Relaxed surfaces of Sc3C4 (P4/mnc)

Miller indices refer to the conventional cell with roughly a = 7.5 Å, c = 15.1 Å. A slab's termination, or an adsorbate's site, needn't be the most stable one. Unless it was free, the lattice is the bulk crystal's, which may come from another functional.

A (105) slab (160 C and 120 Sc atoms), relaxed in r2SCAN:
280
Lattice="7.5023 0 0 0 40.4123 0 0 0 26.0877" pbc="T T F"
Sc 7.279 5.1 7.435
Sc 4.632 19.851 7.516
C 6.936 19.709 7.612
Sc 6.596 40.197 7.567
C 4.622 0.913 7.721
C 0.372 20.576 7.821
C 5.223 4.545 7.857
C 6.206 24.519 7.909
Sc 2.216 38.784 8.043
Sc 3.116 3.862 8.06
C 2.892 12.042 8.149
Sc 1.559 18.513 8.086
Sc 0.616 23.825 8.138
C 0.008 38.353 8.135
C 3.673 1.651 8.234
C 5.598 14.796 8.21
C 3.789 18.068 8.169
C 0.79 32.288 8.16
C 5.731 35.034 8.222
C 0.83 3.415 8.307
C 2.743 23.424 8.466
Sc 6.8 8.416 8.646
Sc 6.049 17.312 8.556
Sc 4.915 23.001 8.594
Sc 5.284 37.483 8.59
Sc 6.024 2.665 8.697
C 6.023 10.481 8.679
Sc 4.426 28.609 8.708
C 5.19 30.688 8.709
C 3.041 36.911 8.694
Sc 3.764 10.124 8.804
C 2.484 13.069 8.793
C 0.743 16.631 8.751
Sc 7.455 30.36 8.809
C 1.245 33.31 8.782
Sc 2.205 6.984 8.941
C 1.595 9.089 8.893
C 2.106 29.392 8.9
Sc 0.178 14.467 9.086
Sc 2.93 16.045 9.083
Sc 3.622 34.723 9.118
Sc 0.852 36.295 9.063
C 4.453 7.848 9.199
Sc 1.572 27.268 9.212
Sc 1.467 1.41 9.284
C 0.013 6.397 9.321
C 6.482 11.535 9.288
C 5.123 15.254 9.286
Sc 2.236 21.447 9.254
C 6.747 28.036 9.251
C 4.765 31.768 9.294
C 6.155 35.478 9.33
C 4.514 20.901 9.404
C 6.798 0.751 9.534
Sc 5.889 25.832 9.45
Sc 5.281 5.676 9.602
C 3.66 26.764 9.582
C 2.292 13.947 9.818
C 1.487 34.193 9.79
Sc 6.738 20.147 9.946
Sc 4.525 40.383 9.922
C 2.334 39.842 10.033
C 1.151 9.321 10.109
Sc 4.484 13.023 10.128
Sc 2.917 24.61 10.147
C 0.652 25.198 10.134
C 2.577 29.587 10.111
Sc 6.781 33.276 10.138
Sc 0.764 4.391 10.194
C 3.016 5.085 10.153
C 6.814 12.433 10.216
C 1.484 19.519 10.167
C 4.451 32.686 10.211
Sc 0.017 39.039 10.335
C 4.89 8.006 10.442
Sc 3.742 18.785 10.357
C 6.332 28.209 10.5
Sc 1.587 11.76 10.648
Sc 2.168 32.006 10.623
C 5.287 38.369 10.649
C 6.003 18.142 10.665
C 6.021 3.67 10.852
C 3.749 10.946 10.862
Sc 0.716 17.465 10.898
C 5.135 23.883 10.876
C 0 31.193 10.873
Sc 3.056 37.703 10.854
C 7.468 15.129 11.121
C 3.817 35.401 11.137
C 2.66 5.894 11.177
C 1.006 25.975 11.164
C 0.837 37.024 11.217
C 0.712 9.617 11.334
Sc 5.938 10.381 11.282
C 2.977 16.763 11.252
C 3.038 29.864 11.333
Sc 5.318 30.631 11.282
C 1.537 2.375 11.423
Sc 7.434 23.343 11.443
Sc 3.791 3.166 11.489
Sc 5.113 16.049 11.49
Sc 4.45 21.614 11.471
C 2.215 22.541 11.459
Sc 6.132 36.304 11.532
Sc 6.811 1.452 11.573
Sc 0.073 7.347 11.725
C 5.289 8.082 11.714
Sc 3.711 27.55 11.719
C 6.385 4.512 11.815
Sc 3.028 9.057 11.785
C 4.801 24.763 11.813
C 5.975 28.364 11.776
Sc 0.724 29.317 11.796
Sc 1.492 34.878 11.935
Sc 2.189 0.112 12.046
Sc 2.293 14.617 11.955
C 1.389 26.936 12.022
C 4.477 0.95 12.131
Sc 1.551 20.318 12.11
C 6.719 21.118 12.086
C 2.362 6.711 12.207
C 4.529 13.986 12.208
C 6.753 34.23 12.225
C 7.424 15.61 12.28
C 3.821 35.868 12.313
Sc 6.753 13.183 12.518
Sc 4.509 33.45 12.505
C 3.72 19.743 12.615
C 0.037 39.961 12.601
C 1.223 2.435 12.724
C 1.475 12.574 12.75
Sc 5.856 18.934 12.683
C 2.549 22.644 12.742
Sc 5.388 39.143 12.66
C 6.855 5.292 12.791
C 4.418 25.554 12.813
C 2.287 32.828 12.752
Sc 4.568 6.111 12.914
Sc 6.674 26.34 12.885
Sc 3.756 11.841 13.048
Sc 0.005 32.108 13.04
Sc 2.923 17.609 13.202
Sc 0.817 37.838 13.174
C 6.039 11.121 13.336
C 0.666 18.395 13.275
C 6.301 21.305 13.346
C 5.226 31.375 13.338
C 3.103 38.656 13.297
C 4.974 1.102 13.364
Sc 1.637 4.806 13.427
Sc 2.105 25.015 13.404
C 3.788 3.988 13.487
C 7.471 24.206 13.472
Sc 0.758 10.499 13.582
Sc 3.002 30.765 13.57
C 0.07 8.081 13.775
C 3.672 28.339 13.807
C 3.002 9.719 13.862
C 0.777 29.963 13.88
C 6.113 37.238 13.881
C 0.726 2.587 13.957
Sc 5.94 3.424 14.041
C 2.968 22.831 14.002
Sc 5.302 23.631 13.977
C 5.14 17.013 14.066
Sc 6.044 29.332 14.132
Sc 5.243 9.071 14.152
Sc 4.475 14.632 14.292
C 2.224 15.585 14.311
C 1.05 19.186 14.275
Sc 6.78 34.892 14.302
C 2.634 39.437 14.273
Sc 7.462 16.399 14.368
C 1.538 35.867 14.374
Sc 3.824 36.602 14.363
Sc 3.06 2.084 14.515
Sc 0.039 0.37 14.598
Sc 2.381 7.645 14.556
Sc 3.683 20.605 14.645
C 5.966 21.408 14.629
Sc 0.699 22.335 14.617
Sc 1.362 27.899 14.598
C 5.288 1.162 14.665
Sc 1.567 13.317 14.805
C 6.789 14.085 14.754
C 6.728 27.185 14.835
Sc 2.187 33.568 14.806
C 4.463 34.332 14.754
C 4.588 6.925 14.871
C 4.757 17.974 14.924
C 6.411 38.055 14.91
C 0.066 8.548 14.951
C 3.717 28.82 14.967
Sc 6.807 6.245 15.233
C 3.751 12.756 15.215
C 1.384 20.066 15.212
Sc 4.467 26.484 15.19
C 7.5 33.002 15.226
C 2.27 40.279 15.236
C 1.535 5.58 15.438
C 2.252 25.807 15.422
Sc 5.338 32.189 15.44
Sc 5.919 11.943 15.465
C 2.581 15.74 15.587
C 1.139 35.943 15.646
Sc 7.493 25.164 15.73
Sc 3.769 4.91 15.753
Sc 3.029 10.672 15.95
C 0.7 11.262 15.877
Sc 6.668 19.338 15.941
C 5.235 24.43 15.921
C 3.063 31.516 15.872
C 6.767 38.864 15.934
Sc 4.516 39.558 15.893
C 6.328 14.362 15.977
C 4.403 18.75 15.953
Sc 0.733 30.926 15.96
C 4.902 34.628 15.979
C 6.085 4.107 16.054
Sc 2.987 23.801 16.142
Sc 0.774 3.566 16.165
C 5.238 9.755 16.298
C 6.043 30.002 16.27
C 7.411 17.185 16.506
Sc 1.53 38.273 16.485
C 3.047 2.785 16.553
Sc 2.138 18.117 16.637
C 0.763 23.048 16.683
Sc 5.218 2.126 16.803
C 2.404 8.471 16.758
C 1.014 12.18 16.794
C 2.996 15.913 16.837
Sc 5.988 22.502 16.833
C 1.372 28.695 16.802
C 2.731 32.414 16.8
C 3.764 37.551 16.767
Sc 5.323 16.68 16.876
C 0.702 36.101 16.888
Sc 4.603 7.653 17.025
Sc 7.373 9.226 16.97
Sc 6.681 27.904 17.005
Sc 3.929 29.482 17.001
Sc 5.956 36.965 17.147
C 5.857 14.557 17.188
C 5.346 34.86 17.194
C 4.996 10.639 17.306
Sc 3.704 13.589 17.279
C 4.494 27.318 17.336
C 6.235 30.88 17.295
Sc 0.013 33.825 17.284
Sc 2.273 0.872 17.39
C 6.792 7.037 17.394
C 1.439 13.261 17.379
Sc 0.674 15.34 17.38
C 2.272 33.467 17.409
Sc 3.049 35.533 17.441
Sc 1.533 6.466 17.498
Sc 1.164 20.948 17.494
Sc 2.298 26.637 17.532
C 6.494 20.525 17.622
C 4.581 0.121 17.781
C 7.424 1.885 17.854
C 1.98 8.915 17.866
C 4.541 11.661 17.927
Sc 4.367 20.124 17.95
C 0.038 25.881 17.919
C 1.847 29.153 17.878
C 6.643 31.907 17.939
Sc 5.967 5.165 18.045
C 3.76 5.596 17.952
Sc 5.311 25.435 18.002
Sc 6.867 40.086 18.027
C 2.455 19.429 18.178
C 1.472 39.404 18.231
C 4.124 23.373 18.267
C 0.871 2.623 18.367
Sc 2.845 3.751 18.521
C 3.185 24.24 18.475
Sc 0.88 24.098 18.572
Sc 3.528 38.849 18.653

A (211) slab (160 C and 120 Sc atoms), relaxed in r2SCAN with the first 118 atoms held:
280
Lattice="16.7758 0 0 -6.7103 15.4039 0 0 0 28.7536" pbc="T T F"
Sc 15.684 0.025 11.664
C 11.028 2.259 11.777
C 8.557 6.117 11.808
C 5.026 7.419 11.975
C 8.444 7.43 12.023
C 11.687 7.433 12.036
C 1.678 7.592 11.994
C 6.71 15.294 11.994
Sc 8.75 2.338 12.134
Sc 6.418 4.534 12.076
C 4.53 6.189 12.133
C -1.671 7.444 12.084
Sc 11.157 0.152 12.235
C 4.065 4.939 12.2
C 6.405 2.402 12.419
Sc 1.678 5.312 12.503
C -1.175 6.263 12.464
Sc 6.71 13.013 12.503
Sc 3.312 12.345 12.564
Sc 0.086 12.354 12.606
Sc -3.441 12.373 12.689
Sc 10.108 12.382 12.731
C 2.054 15.288 12.722
Sc 4.026 2.479 12.764
C 11.574 6.336 12.789
C -0.71 5.102 12.935
Sc 6.418 0.326 13.015
C 1.678 3.183 12.978
C 6.71 10.885 12.978
C -3.353 10.248 13.065
C 3.409 10.26 13.119
C 10.012 10.259 13.115
Sc 13.713 4.789 13.219
C -0.002 10.271 13.169
C 4.065 0.013 13.3
C 1.678 1.932 13.257
C 6.71 9.634 13.257
C 1.847 14.184 13.445
Sc -0.671 2.637 13.471
C 11.367 5.231 13.512
Sc 0.086 8.146 13.545
Sc 3.312 8.137 13.503
Sc -3.441 8.165 13.628
Sc 6.71 7.506 13.732
Sc 10.108 8.174 13.67
Sc -5.033 15.208 13.732
C 13.725 2.713 13.815
C -2.18 14.256 13.77
C 16.066 0.177 14.034
Sc 8.973 4.963 13.999
Sc 11.381 2.777 14.1
C 8.891 14.33 14.101
Sc 13.713 0.581 14.158
C 6.71 5.226 14.241
C -5.033 12.928 14.241
C -1.684 13.076 14.15
C 1.733 13.086 14.198
C 4.977 13.089 14.211
C 8.395 13.1 14.259
C 4.863 14.403 14.426
C 9.103 2.857 14.457
C 11.367 0.306 14.611
Sc 4.447 5.091 14.57
Sc -1.661 10.621 14.734
Sc 5.012 10.622 14.739
Sc 6.71 2.923 14.754
Sc 1.699 10.629 14.77
Sc 8.372 10.63 14.775
Sc 11.743 10.625 14.754
Sc 8.973 0.755 14.938
C 2.054 5.541 14.898
C 4.318 2.99 15.052
C 1.847 6.847 15.082
C -1.684 8.15 15.25
C 6.71 0.621 15.268
C 1.733 8.161 15.297
C 4.977 8.164 15.311
C 11.743 8.323 15.268
Sc 2.04 3.069 15.409
Sc -0.293 5.265 15.351
C -2.18 6.92 15.408
C 8.395 8.175 15.359
Sc 4.447 0.883 15.51
C 14.131 5.669 15.475
C -0.305 3.133 15.694
C 8.891 6.994 15.738
Sc 11.743 6.042 15.777
Sc -3.398 13.076 15.839
Sc 0 13.744 15.777
Sc 10.151 13.085 15.881
C 2.054 0.615 15.997
Sc 14.091 3.21 16.038
Sc 3.398 13.113 16.006
Sc 6.625 13.104 15.964
C 4.863 7.066 16.064
C 9.356 5.833 16.209
Sc -0.293 1.057 16.29
C 11.743 3.914 16.252
C 6.712 10.979 16.339
C 0 11.616 16.252
C -3.302 10.991 16.393
C 3.302 10.99 16.39
C 10.064 11.002 16.444
C 11.743 2.663 16.531
Sc 7.003 5.52 16.494
C 0 10.365 16.531
C 14.131 0.744 16.574
Sc 9.395 3.367 16.745
C -4.863 14.915 16.72
C 4.657 5.962 16.786
Sc -3.398 8.868 16.778
Sc 10.151 8.877 16.82
Sc 3.398 8.905 16.945
Sc 6.625 8.896 16.903
Sc 11.743 0.535 17.006
Sc 0 8.237 17.006
C 7.885 14.987 17.045
C 7.015 3.444 17.089
Sc 5.313 3.504 7.483
Sc 7.707 0.823 7.724
C 1.639 11.384 7.728
C 1.325 12.66 7.751
C 5.695 1.323 7.902
C 3.294 3.532 7.858
Sc 1.097 3.651 8.036
C 0.808 13.847 8.089
Sc 3.25 1.44 8.315
C -1.333 3.934 8.319
Sc 1.646 9.198 8.362
C -1.469 5.246 8.481
Sc -1.749 8.741 8.497
Sc 5.069 8.97 8.487
Sc -1.305 14.654 8.466
C 0.958 1.553 8.631
C 1.67 6.948 8.658
C -3.467 14.432 8.789
C 10.69 3.784 8.909
Sc 13.11 3.964 8.869
C 11.016 5.07 8.904
C -1.625 6.489 8.901
C 5.029 6.699 8.938
Sc 15.438 1.716 8.961
C 8.438 6.594 8.958
Sc -5.693 14.887 8.966
C 13.11 1.697 9.244
C 5.528 5.526 9.196
C 11.781 6.096 9.187
C 1.559 5.824 9.298
C -3.473 10.148 9.346
C 8.719 14.599 9.307
C 8.321 2.338 9.363
Sc 8.43 4.574 9.36
Sc 10.157 11.493 9.397
Sc 3.207 11.691 9.388
C 5.974 4.292 9.545
Sc 6.708 11.584 9.498
Sc 0.092 11.691 9.461
Sc -3.397 12.372 9.457
Sc 10.852 1.749 9.61
C -0.101 9.442 9.697
C 3.35 9.493 9.709
C 6.538 9.583 9.848
Sc 6.435 15.07 9.773
C 8.416 1.141 9.85
Sc 3.596 4.118 9.927
Sc 10.082 7.488 9.889
C -3.373 8.978 9.919
C 10.044 9.668 10.041
C 8.575 13.482 9.996
C 4.082 14.695 10.026
C 1.284 4.787 10.144
Sc 5.969 1.968 10.204
Sc 6.951 7.392 10.162
Sc 0.088 7.3 10.436
Sc 3.257 7.374 10.365
C 4.537 13.529 10.437
Sc 1.654 14.452 10.432
Sc 13.393 6.789 10.483
C 3.667 1.961 10.557
Sc -1.088 4.312 10.704
C 5.014 12.314 10.798
C 8.458 12.373 10.766
C -1.188 13.625 10.815
C -0.75 14.88 10.779
Sc 1.294 2.025 10.869
C 1.67 12.161 10.942
C -5.101 12.356 10.946
C -1.664 12.366 10.912
C 13.459 4.473 11.029
Sc -3.114 15.275 10.95
C 15.817 2.134 11.167
C -5.217 13.685 11.15
Sc 11.172 4.451 11.257
C -5.458 14.984 11.324
Sc 11.748 9.829 11.431
Sc 13.43 2.23 11.503
Sc -1.697 9.859 11.539
Sc 1.689 9.883 11.529
Sc 5.051 9.864 11.534
Sc 8.446 9.867 11.523
C 8.748 4.785 11.665
C 9.399 0.925 17.328
Sc 4.676 3.474 17.279
Sc 2.245 5.681 17.259
Sc 7.036 1.271 17.394
C -4.987 13.762 17.419
C -1.777 13.904 17.425
C 2.233 15.063 17.378
C 5.043 13.622 17.496
C 1.721 13.844 17.511
C 8.398 13.844 17.495
C -0.034 5.95 17.592
C 2.483 3.596 17.728
C -1.876 15.194 17.722
C 4.669 1.108 17.921
Sc -2.279 5.867 17.86
Sc -1.693 11.385 17.967
Sc 1.667 11.421 17.98
Sc 5.024 11.362 17.988
Sc 8.378 11.359 18.02
Sc 11.763 11.372 18.028
Sc -0.025 3.669 18.063
Sc 2.294 1.476 18.234
C 14.328 3.791 18.196
C 12.031 6.293 18.324
Sc 12.08 3.847 18.546
Sc 9.66 5.915 18.505
C 7.422 6.737 18.477
C 11.842 7.588 18.481
C -1.779 8.871 18.459
C -0.123 1.401 18.619
C 11.787 8.958 18.598
C 8.337 9.171 18.586
Sc 14.395 1.748 18.748
C 1.676 8.913 18.702
C 5.007 9.028 18.679
C 8.309 7.759 18.824
Sc 5.132 6.774 18.863
Sc 10.213 14.475 18.926
C 9.663 3.816 18.979
C 2.178 7.701 19.051
Sc 7.456 3.712 19.221
Sc 6.594 13.711 19.155
Sc 3.544 13.793 19.226
Sc -0.069 14.023 19.221
C 12.151 1.772 19.264
Sc -3.385 13.853 19.348
C 2.693 6.562 19.446
C 6.694 11.656 19.411
Sc 9.86 1.722 19.499
C -1.517 8.082 19.53
C -3.187 11.606 19.707
C 3.167 11.668 19.689
C 0.017 11.805 19.748
C 10.085 12.343 19.718
C 7.43 1.364 19.797
C 12.059 0.576 19.88
Sc 2.778 4.133 19.927
C 5.235 4.77 19.917
Sc 0.346 6.135 19.871
Sc 10.003 8.976 19.876
Sc -3.3 9.548 19.978
Sc 3.383 9.609 20.033
Sc 6.677 9.73 19.974
Sc 0.057 9.655 20.086
C 10.116 11.151 20.112
C 5.265 3.535 20.151
C 8.016 0.274 20.325
Sc 5.086 1.21 20.256
C 0.67 4.102 20.257
C -5.027 15.178 20.266
C 5.148 14.829 20.443
C 2.479 0.767 20.567
C 2.908 2.018 20.604
C -1.701 14.384 20.556
C 1.829 14.528 20.637
Sc 0.555 2.048 20.657
C -1.158 7.698 20.722
Sc -1.688 12.329 21.095
Sc 1.727 12.285 21.058

A (312) slab (200 C and 150 Sc atoms), relaxed in r2SCAN with the first 152 atoms held:
350
Lattice="18.4009 0 0 6.1656 20.3261 0 0 0 27.9863" pbc="T T F"
Sc 14.153 11.324 11.614
C 10.621 11.443 11.649
Sc 16.507 0.969 11.732
C 8.576 2.118 11.73
C 11.658 12.281 11.73
Sc 11.706 15.46 11.729
Sc 9.337 19.36 11.672
Sc 19.126 3.17 11.787
C 17.577 4.99 11.778
C 15.102 9.142 11.844
C 12.639 13.187 11.769
C 10.356 17.31 11.762
C 19.556 17.31 11.762
C 1.638 0.946 11.853
C 12.862 2.747 11.906
Sc 6.895 6.92 11.901
Sc 16.096 6.92 11.901
C 13.801 8.862 11.958
Sc 6.768 12.913 11.975
C 16.883 19.025 11.958
Sc 6.029 18.617 12.126
Sc 9.313 4.463 12.24
C 12.499 8.633 12.156
C 21.243 14.448 12.21
C 16.86 4.056 12.408
Sc 8.574 10.167 12.391
C 19.942 14.219 12.408
C 14.715 0.008 12.459
C 7.538 1.809 12.512
C 18.641 13.938 12.522
Sc 8.447 16.161 12.465
Sc 17.647 16.161 12.465
C 0.601 0.637 12.636
Sc 11.071 1.785 12.634
C 4.986 5.771 12.604
C 14.187 5.771 12.604
Sc 3.636 7.621 12.636
C 21.104 9.894 12.597
C 3.684 10.8 12.636
C 16.166 18.09 12.588
Sc 14.617 19.911 12.579
Sc 6.005 3.72 12.694
C 4.721 11.637 12.717
Sc 19.59 11.757 12.752
Sc 10.419 7.402 12.879
C 22.737 17.502 12.871
C 16.142 3.07 12.954
Sc 19.15 19.175 13.029
C 6.665 15.089 13.121
C 15.866 15.089 13.121
C 6.498 8.961 13.167
Sc 9.777 13.05 13.204
Sc 5.491 0.567 13.311
C 4.312 2.55 13.349
Sc 3.059 4.61 13.314
Sc 12.259 4.61 13.314
C 20.207 6.671 13.279
Sc 19.027 8.653 13.317
C 17.798 10.671 13.277
Sc 16.561 12.734 13.289
Sc 14.124 16.813 13.339
Sc 20.907 16.497 13.424
C 12.886 18.876 13.351
C 18.021 0.259 13.461
C 5.618 14.458 13.507
C 14.818 14.458 13.507
Sc 11.535 10.372 13.599
Sc 14.1 1.819 13.749
C 8.376 6.151 13.675
C 7.947 12.045 13.758
Sc 18.514 5.5 13.934
Sc 11.095 17.79 13.877
C 7.562 17.909 13.911
Sc 2.482 1.6 13.992
C 1.131 3.45 14.024
C 10.332 3.45 14.024
Sc 13.448 7.435 13.994
C 5.517 8.584 13.992
Sc 16.067 9.636 14.049
C 14.518 11.457 14.041
C 8.6 18.747 13.992
C 9.581 19.653 14.031
C 16.98 7.412 14.116
C 12.043 15.608 14.107
C 7.659 5.165 14.221
C 9.803 9.213 14.169
Sc 13.037 13.386 14.163
Sc 22.237 13.386 14.163
C 10.742 15.328 14.221
Sc 22.11 19.38 14.237
Sc 15.205 4.757 14.389
C 9.441 15.099 14.418
C 12.019 0.588 14.472
Sc 6.254 10.929 14.502
C 10.718 0.359 14.67
Sc 8.423 2.301 14.727
Sc 17.623 2.301 14.727
C 11.656 6.474 14.722
C 13.801 10.522 14.67
Sc 5.515 16.633 14.653
C 9.417 0.079 14.784
Sc 5.393 6.051 14.841
C 4.479 8.275 14.775
C 6.942 4.23 14.85
C 15.943 7.103 14.899
Sc 8.012 8.252 14.897
C 11.128 12.237 14.867
C 20.328 12.237 14.867
Sc 18.978 14.087 14.899
C 18.045 16.36 14.859
C 19.026 17.266 14.899
Sc 21.347 10.186 14.957
C 20.063 18.103 14.98
Sc 16.531 18.223 15.014
C 13.512 3.642 15.133
Sc 7.36 13.868 15.142
C 13.083 9.536 15.216
Sc 9.925 5.315 15.292
C 6.641 1.229 15.384
C 15.842 1.229 15.384
C 21.84 15.427 15.43
C 17.148 13.137 15.542
C 14.739 17.137 15.539
Sc 6.718 19.516 15.467
Sc 4.899 2.953 15.602
C 3.662 5.016 15.614
Sc 2.433 7.033 15.573
C 19.654 9.016 15.611
Sc 9.2 11.076 15.577
Sc 18.401 11.076 15.577
Sc 15.968 15.12 15.58
Sc 13.502 19.2 15.551
Sc 11.683 2.637 15.686
C 14.962 6.725 15.723
C 5.594 0.598 15.769
C 14.794 0.598 15.769
C 5.317 12.617 15.937
Sc 8.476 16.838 15.861
Sc 11.041 8.285 16.011
C 23.289 18.511 16.02
Sc 1.87 3.93 16.139
C 16.739 4.049 16.173
Sc 15.455 11.966 16.197
C 17.776 4.887 16.255
C 18.757 5.793 16.294
Sc 17.824 8.066 16.254
C 7.273 9.916 16.287
C 16.473 9.916 16.287
Sc 10.389 13.901 16.256
C 20.859 15.05 16.255
Sc 13.008 16.102 16.312
C 11.459 17.923 16.303
Sc 18.662 20.305 7.773
C 3.692 1.706 8.11
Sc 18.164 11.349 8.135
C 14.858 17.18 8.085
C 15.877 18.044 8.105
Sc 14.276 3.295 8.162
Sc 15.968 14.98 8.163
C 17.047 13.075 8.254
Sc 13.585 19.024 8.262
C 16.797 18.95 8.363
C 12.624 2.183 8.479
Sc 22.601 14.781 8.615
Sc 15.753 0.178 8.702
C 2.56 1.706 8.664
C 11.675 18.171 8.747
C 16.622 9.889 8.821
C 11.526 1.578 8.913
Sc 1.551 3.922 8.923
C 18.69 5.707 8.893
Sc 15.295 12.03 8.867
C 14.073 14.051 8.862
Sc 12.984 16.032 8.883
C 18.634 16.143 8.891
Sc 10.373 19.97 8.908
Sc 17.586 7.789 8.973
Sc 5.442 17.738 9.11
C 20.69 13.593 9.227
C 20.086 19.599 9.182
C 13.561 4.922 9.439
C 14.596 5.775 9.364
C 15.554 6.702 9.412
Sc 14.781 9.058 9.428
Sc 12.414 12.911 9.397
C 10.908 14.853 9.443
C 13.327 10.788 9.539
C 8.416 18.887 9.534
C 18.142 2.611 9.646
Sc 17.047 4.809 9.577
Sc 7.251 14.918 9.582
Sc 10.014 17.038 9.565
Sc 0.826 0.511 9.743
C 16.856 2.376 9.653
C 19.973 12.599 9.658
C 17.632 15.908 9.671
C 22.185 16.581 9.682
Sc 10.018 0.4 9.832
C 15.526 2.229 9.759
C 4.08 10.694 9.753
Sc 18.555 18.23 9.936
Sc 9.475 6.404 9.968
Sc 9.074 11.971 9.974
C 5.516 14.022 10.116
C 7.698 17.941 10.129
Sc 11.67 3.542 10.164
C 4.232 7.781 10.209
C 19.209 11.605 10.191
C 9.88 14.47 10.185
C 14.145 19.736 10.245
C 23.416 19.676 10.152
C 2.979 7.364 10.315
Sc 20.767 9.685 10.327
Sc 17.725 13.512 10.264
Sc 20.3 15.655 10.327
Sc 6.701 1.295 10.442
C 5.658 3.422 10.367
C 6.704 4.247 10.372
C 5.527 7.694 10.407
Sc 11.606 9.762 10.407
C 16.522 15.579 10.372
Sc 15.283 17.548 10.432
Sc 4.449 5.466 10.517
C 9.667 8.692 10.512
Sc 13.398 0.922 10.639
C 7.69 5.099 10.575
Sc 3.892 12.553 10.644
C 6.945 16.94 10.637
C 18.861 8.627 10.742
Sc 5.705 9.966 10.825
C 7.492 11.222 10.776
C 4.832 0.238 10.936
C 2.429 4.193 10.891
Sc 3.742 2.277 11.014
C 9.598 2.465 10.969
Sc 19.639 6.249 10.958
Sc 12.891 6.517 10.966
Sc 17.239 10.428 11.036
C 8.881 14.101 11.017
Sc 21.475 18.447 11.047
C 15.931 12.365 11.11
Sc 14.712 14.411 11.051
C 13.498 16.438 11.052
Sc 12.3 18.507 11.063
C 17.873 7.966 11.238
C 8.729 8.063 11.169
C 10.936 5.588 11.319
Sc 14.581 3.889 11.366
C 17.662 19.994 11.447
Sc 4.908 15.681 11.559
C 14.14 13.96 16.235
C 2.869 1.743 16.399
C 6.719 15.663 16.394
Sc 19.204 19.895 16.409
C 1.563 1.447 16.49
C 4.599 11.604 16.46
Sc 10.055 19.833 16.477
C 18.666 1.22 16.645
Sc 12.888 5.582 16.567
C 9.172 7.263 16.706
Sc 12.134 11.35 16.701
Sc 21.599 17.428 16.732
C 6.624 6.655 16.775
Sc 5.415 8.698 16.795
C 8.526 12.953 16.833
Sc 14.749 2.791 16.869
C 13.023 13.673 16.94
C 7.991 6.554 17.036
Sc 14.584 8.78 16.98
C 3.921 10.633 17.038
C 10.729 16.979 16.956
Sc 7.188 4.373 17.146
Sc 4.94 14.651 17.14
C 19.822 14.75 17.066
C 8.024 18.652 17.12
Sc 9.787 0.266 17.217
Sc 20.738 12.493 17.213
Sc 16.611 0.032 17.335
C 8.79 2.58 17.263
C 9.768 3.465 17.286
C 10.87 4.28 17.279
Sc 18.271 16.564 17.271
C 17.304 18.728 17.289
C 10.581 10.002 17.462
Sc 6.836 11.878 17.501
C 9.967 16.037 17.471
C 12.602 1.594 17.576
Sc 6.764 1.243 17.713
C 12.031 13.442 17.733
Sc 17.662 13.403 17.74
Sc 15.328 17.509 17.693
C 14.176 19.628 17.695
C 5.428 3.333 17.799
Sc 4.165 5.172 17.754
Sc 15.864 5.764 17.788
C 12.831 7.652 17.764
Sc 8.709 9.082 17.829
Sc 20.224 9.485 17.793
C 19.002 11.422 17.82
C 16.582 15.458 17.785
Sc 6.152 17.496 17.817
C 3.768 7.701 17.984
Sc 17.841 3.087 18.1
Sc 7.976 14.738 18.129
C 2.714 7.059 18.22
C 11.775 7.06 18.23
C 20.795 19.211 18.222
Sc 9.926 6.019 18.318
C 13.798 10.628 18.274
C 14.085 4.435 18.367
C 16.077 7.955 18.374
Sc 17.107 10.293 18.369
C 13.585 16.523 18.367
Sc 3.794 2.127 18.534
C 2.183 4.052 18.535
C 14.779 11.477 18.522
C 15.818 12.307 18.544
Sc 14.662 14.577 18.468
Sc 12.531 18.435 18.463
C 5.077 0.194 18.604
C 22.606 16.439 18.641
Sc 7.427 20.258 18.593
C 12.1 1.032 18.695
Sc 19.114 5.97 18.664
C 17.345 7.954 18.674
C 18.622 8.296 18.661
C 20.098 18.185 18.733
C 16.049 1.893 18.837
Sc 12.315 3.443 18.806
Sc 11.964 9.337 18.886
Sc 8.968 17.597 18.946
C 6.219 13.507 18.978
C 22.02 13.486 19.046
C 4.912 13.311 19.119
Sc 20.803 15.292 19.051
C 1.604 3.043 19.209
C 17.236 4.838 19.17
C 23.851 19.536 19.202
C 19.467 17.191 19.316
Sc 17.842 18.833 19.322
C 10.197 20.021 19.293
Sc 14.308 0.769 19.41
C 7.312 16.376 19.42
C 0.974 2.002 19.668
Sc 22.273 18.299 19.762
C 11.941 0.602 19.922
Sc 15.529 3.81 19.881
C 9.147 19.594 19.922
Sc 5.656 15.4 20.078
Sc 17.422 0.959 20.294
